Relaxed structures from a DFT study of Al on Ta's site in a stack of amorphous HfO2 between TaN(001) electrodes with 4.8 more O per nm²

They can include metastable forms and reference structures, such as a clean host or a free molecule. Learned potentials proposed many of the starting structures, and made any amorphous part.

A periodic cell (AlHf57N65O126Ta64), relaxed in r2SCAN:
313
Lattice="11.2093 0 0 0 11.2093 0 -0.2153 0.2225 28.7962" pbc="T T T"
Ta 10.77 0.128 0.03
Ta 3.626 1.123 0.05
N 5.83 1.315 0.075
Ta 7.876 1.908 0.076
Ta 1.073 2.758 0.124
Ta 5.519 3.58 0.08
Ta 9.721 4.272 0.145
Ta 7.149 6.277 0.051
Ta 1.978 9.754 0.087
N 4.153 10.162 0.137
N 8.351 10.8 0.116
N 3.276 3.226 0.178
N 0.608 4.878 0.239
N 5.054 5.729 0.167
N 9.296 6.577 0.243
N 6.829 8.357 0.21
N 11.049 9.213 0.198
N 2.34 7.629 0.268
N 2.872 5.415 1.556
Ta 1.628 0.547 2.062
Ta 10.252 2.374 2.103
Ta 7.633 3.903 2.054
N 0.227 7.037 2.054
N 4.575 7.978 2.109
N 8.968 8.755 2.06
N 6.226 10.384 2.079
N 3.72 1.264 2.155
N 10.596 0.125 2.336
Ta 5.904 1.347 2.341
N 8.119 1.73 2.262
Ta 3.203 3.453 2.315
N 5.435 3.567 2.298
N 7.067 6.063 2.252
N 2.039 9.534 2.288
Ta 4.082 10.242 2.291
Ta 8.338 10.764 2.286
N 1.163 2.765 2.398
N 9.814 4.502 2.432
Ta 0.88 4.992 2.364
Ta 4.864 5.738 2.386
Ta 9.228 6.649 2.385
Ta 2.443 7.321 2.378
Ta 6.815 8.304 2.365
Ta 11.126 9.175 2.407
N 1.642 0.649 4.276
Ta 3.77 0.895 4.29
N 10.081 2.206 4.318
N 7.523 3.971 4.311
Ta 0.279 7.127 4.326
Ta 4.566 7.786 4.341
Ta 7.9 1.764 4.416
Ta 7.266 6.235 4.419
Ta 8.801 8.671 4.39
Ta 6.355 10.611 4.382
N 8.589 10.863 4.416
N 3.199 3.077 4.527
Ta 5.28 3.716 4.48
Ta 2.871 5.339 4.533
Ta 1.838 9.708 4.486
Ta 10.737 0.156 4.584
N 5.76 1.568 4.612
Ta 1.047 2.71 4.627
N 0.654 4.937 4.56
N 9.433 6.54 4.613
N 2.417 7.574 4.583
N 6.634 8.413 4.643
N 4.138 9.981 4.555
Ta 9.723 4.372 4.667
N 5.089 5.795 4.706
N 10.894 9.194 4.674
N 3.561 0.949 6.514
Ta 1.426 0.681 6.594
Ta 10.151 2.418 6.641
N 5.601 3.68 6.639
Ta 7.778 4.018 6.564
N 4.469 7.912 6.624
N 8.832 8.8 6.639
N 6.277 10.597 6.56
Ta 8.394 10.863 6.595
Ta 3.415 3.122 6.741
Ta 0.614 4.723 6.7
N 7.195 6.202 6.663
N 0.3 6.975 6.652
N 2.037 9.742 6.662
Ta 5.671 1.509 6.837
N 7.987 1.871 6.75
N 2.795 5.337 6.755
Ta 9.358 6.812 6.793
Ta 2.354 7.585 6.781
N 10.502 0.175 6.887
Ta 6.585 8.379 6.868
Ta 11.099 9.174 6.904
Ta 4.199 10.096 6.862
N 1.165 2.74 6.966
N 9.768 4.614 6.99
Ta 5.007 5.752 6.972
N 1.577 0.573 8.746
N 10.027 2.381 8.73
N 7.656 4.096 8.731
N 8.407 10.777 8.713
Ta 3.79 0.964 8.838
Ta 6.324 10.393 8.818
N 6.116 1.535 8.946
Al 8.053 2.222 8.949
N 3.151 3.066 8.868
Ta 5.335 3.701 8.88
N 0.692 4.933 8.86
Ta 7.125 6.178 8.896
N 9.271 6.75 8.903
Ta 0.303 7.234 8.945
N 2.478 7.415 8.89
Ta 4.638 7.917 8.931
Ta 1.9 9.639 8.92
Ta 2.861 5.185 9.007
N 6.883 8.333 9.08
N 10.867 9.207 9.116
N 4.075 9.996 9.078
Ta 10.369 11.16 9.107
N 4.942 5.797 9.266
Ta 9.892 4.556 9.357
Ta 0.891 2.469 9.453
Ta 8.79 8.746 9.742
O 11.088 0.956 10.63
O 8.019 2.26 10.732
O 10.956 3.538 10.836
O 6.2 10.595 10.797
O 4.068 0.876 10.917
O 5.185 3.54 10.879
O 2.695 4.982 10.942
O 7.14 5.874 10.88
O 0.681 7.13 11.002
O 2.165 9.669 10.96
O 9.341 10.297 10.954
O 1.868 2.247 11.131
O 9.722 5.453 11.089
O 4.667 7.902 11.064
Hf 6.095 1.42 11.227
O 8.457 8.078 11.495
Hf 5.247 5.925 11.558
Hf 4.227 9.932 11.569
Hf 0.669 5.234 11.956
Hf 3.441 3.074 12.223
Hf 0.809 0.906 12.436
Hf 8.58 6.25 12.545
Hf 1.301 8.501 12.499
Hf 8.831 2.598 12.558
O 0.184 10.213 12.696
O 7.502 1.109 12.818
Hf 9.33 9.587 12.838
O 5.182 2.248 12.99
O 7.852 4.304 12.991
O 4.343 4.862 13.05
O 6.468 6.638 13.08
O 5.241 10.703 13.111
O 1.855 4.043 13.212
O 10.353 7.884 13.183
O 3.141 9.124 13.247
O 10.564 1.893 13.338
O 2.56 1.324 13.359
O 1.611 6.567 13.352
O 10.499 5.335 13.498
O 7.704 8.957 14.136
Hf 5.954 0.876 14.205
O 9.4 10.841 14.439
Hf 2.987 5.212 14.554
O 8.532 2.619 14.705
O 4.248 6.968 14.657
O 8.436 6.26 14.796
Hf 6.287 7.572 14.822
O 1.178 8.593 14.822
Hf 11.082 6.759 14.862
Hf 7.431 4.316 15.029
O 0.658 0.443 15.173
O 3.328 3.207 15.154
Hf 3.265 8.565 15.328
Hf 2.532 1.216 15.379
Hf 9.976 1.417 15.457
O 4.455 0.705 15.598
O 5.168 9.232 15.693
O 7.051 0.171 15.765
O 1.629 6.191 15.849
O 10.025 8.361 15.864
Hf 8.333 9.793 15.934
O 6.14 3.083 15.967
O 6.302 5.904 16.085
Hf 0.38 9.829 16.186
O -0.11 2.877 16.271
O 2.528 10.308 16.478
O 10.525 5.764 16.741
O 7.364 8.106 16.656
O 3.743 5.149 16.769
O 9.888 10.846 16.846
O 8.403 4.356 16.858
Hf 8.606 6.502 16.902
Hf 4.313 3.232 16.974
Hf 5.483 10.78 17.07
O 2.652 2.002 17.248
O 3.501 7.672 17.246
O 8.956 1.819 17.476
Hf 10.375 3.926 17.705
O 5.406 1.587 17.86
Hf 2.109 6.226 17.851
Hf 5.245 6.411 17.862
O 0.852 8.864 17.902
O 7.226 10.214 17.929
Hf 7.223 2.769 18.056
O 0.789 0.465 18.156
O 1.251 4.345 18.425
O 5.721 4.29 18.421
O 9.434 7.636 18.374
O 7.345 6.314 18.648
Hf 2.302 10.281 18.731
Hf 10.04 0.456 18.757
O 4.454 10.607 18.823
Hf 1.688 2.294 18.983
O 5.617 8.088 19.113
Hf 7.652 8.545 19.089
O 10.864 2.44 19.157
O 3.642 3.085 19.235
O 3.733 5.932 19.175
O 8.518 3.726 19.328
O 0.984 6.792 19.519
O 9.356 9.875 19.489
Hf 10.872 8.402 19.601
Hf 4.707 1.327 19.845
O 6.796 1.637 19.793
O 2.673 0.8 19.979
O 0.726 10.089 20.123
O 2.924 8.987 20.165
O 10.323 5.011 20.314
O 9.175 1.192 20.445
Hf 4.542 4.507 20.38
Hf 8.221 5.437 20.399
O 8.504 7.41 20.747
Hf 4.84 9.078 20.797
Hf 10.029 2.949 21.008
Hf 1.108 5.401 21.048
O 7.045 9.476 20.965
O 6.358 4.939 21.236
Hf 7.49 0.375 21.289
O 1.003 3.197 21.271
O 5.316 11.288 21.369
O 4.89 2.746 21.499
O 3.096 5.014 21.658
O 10.891 8.429 21.741
O 4.807 7.412 21.829
Hf 1.696 9.52 21.882
O 8.593 4.168 22.117
O 1.91 7.222 22.123
Hf 8.634 8.61 22.393
O 3.604 9.915 22.414
O 8.938 10.625 22.425
O 0.878 11.245 22.625
O 7.227 1.696 22.715
O 10.393 1.928 22.686
Hf 6.324 3.519 22.842
O 0.135 5.361 22.764
Hf 3.726 6.422 23.143
O 9.365 6.884 23.182
Hf 4.451 0.286 23.33
Hf 1.079 2.352 23.299
Hf 0.31 7.365 23.514
Hf 10.39 11.113 23.731
O 2.834 1.372 23.919
O 4.829 4.731 23.869
Hf 9.45 4.892 23.85
O 7.417 8.411 24.021
O 1.487 9.017 24.038
O 6.248 10.842 24.012
O 10.051 9.057 24.215
O 5.295 2.141 24.335
O 2.131 3.796 24.34
O 4.556 7.935 24.533
O 7.58 3.476 24.555
O 10.779 3.552 24.649
O 2.153 6.598 24.614
O 9.065 1.007 24.813
O 0.502 1.124 24.993
Hf 7.126 1.339 25.042
O 8.091 5.823 24.985
O 3.785 10.422 25.027
O 10.693 6.258 25.097
Hf 8.946 7.649 25.338
Hf 6.061 9.28 25.307
Hf 3.933 3.421 25.375
Hf 2.857 8.41 25.509
Hf 0.991 4.892 25.694
Hf 2.268 0.382 25.775
Hf 10.082 2.251 26.303
Hf 7.397 4.505 26.409
O 7.847 8.977 26.524
O 6.347 11.186 26.517
O 2.878 4.726 26.587
O 3.401 1.716 26.671
O 7.843 2.25 26.787
O 5.411 3.812 26.764
O 9.43 4.333 26.83
O 1.933 9.84 26.805
O 0.667 3.196 26.905
O 10.319 0.334 26.963
O 6.867 6.428 26.972
O 1.041 6.524 27.092
O 3.532 7.24 27.077
O 10.041 8.021 27.057
O 5.095 9.114 27.095
Ta 2.635 5.843 28.278
Ta 8.707 8.934 28.376
Ta 6.028 10.596 28.35
N 1.371 0.904 28.533
N 7.373 4.327 28.63
Ta -0.032 7.293 28.597
N 9.853 2.384 28.659
Ta 4.373 8.111 28.697
